Relaxed surfaces of InLu3O10Ba6Se4Cu4 (Cm)

Miller indices refer to the conventional cell with roughly a = 27.8 Å, b = 6.1 Å, c = 6.1 Å, beta = 90.1°. A slab's termination, or an adsorbate's site, needn't be the most stable one. Unless it was free, the lattice is the bulk crystal's, which may come from another functional.

A (100) slab (6 Ba, 4 Cu, 1 In, 3 Lu, 10 O and 4 Se atoms), relaxed in r2SCAN with the first 12 atoms held:
28
Lattice="6.0697 0 0 0 6.0728 0 0 0 29.6227" pbc="T T F"
Ba 3.035 2.985 12.217
Ba 0 6.016 12.213
O 1.517 1.465 13.814
O 4.553 1.465 13.814
O 1.516 4.501 13.854
O 4.553 4.501 13.854
Lu 0 2.977 14.157
Lu 3.035 6.023 14.171
O 3.035 0.002 16.231
O 0 2.935 16.236
Ba 3.035 2.972 16.286
Ba 0 6.021 16.285
Se 0 6.022 7.693
Cu 1.237 1.184 9.355
Cu 4.832 1.184 9.355
Cu 1.237 4.782 9.352
Cu 4.833 4.782 9.352
Se 0 2.983 10.531
Se 3.035 6.017 10.531
In 3.035 6.018 18.274
Lu 0 2.976 18.388
O 1.545 1.431 18.597
O 4.525 1.431 18.597
O 1.545 4.522 18.555
O 4.524 4.522 18.555
Ba 3.035 2.984 20.261
Ba 0 6.02 20.261
Se 0 2.988 21.438

A (100) slab (6 Ba, 4 Cu, 1 In, 3 Lu, 10 O and 4 Se atoms), relaxed in r2SCAN with the first 8 atoms held:
28
Lattice="6.0697 0 0 0 6.0728 0 0 0 27.6407" pbc="T T F"
Cu 1.417 1.457 12.728
Cu 4.653 1.457 12.728
Cu 1.608 4.48 12.729
Cu 4.462 4.48 12.729
Se 3.035 2.899 14.044
Se 0 5.935 14.04
Ba 0 2.933 15.672
Ba 3.035 5.963 15.667
Lu 0 2.987 7.986
In 3.035 6.024 8.151
O 1.522 1.465 8.266
O 4.548 1.465 8.266
O 1.522 4.51 8.267
O 4.548 4.51 8.267
Ba 3.035 2.989 9.807
Ba 0 6.025 9.807
Se 0 3.016 11.328
Se 3.035 6.058 11.395
O 1.516 1.411 17.292
O 4.554 1.411 17.292
O 1.519 4.447 17.447
O 4.551 4.447 17.447
Lu 3.035 2.925 17.704
Lu 0 5.966 17.703
Ba 3.035 0.037 19.504
Ba 0 2.776 19.507
O 0 0.201 19.739
O 3.035 2.609 19.737
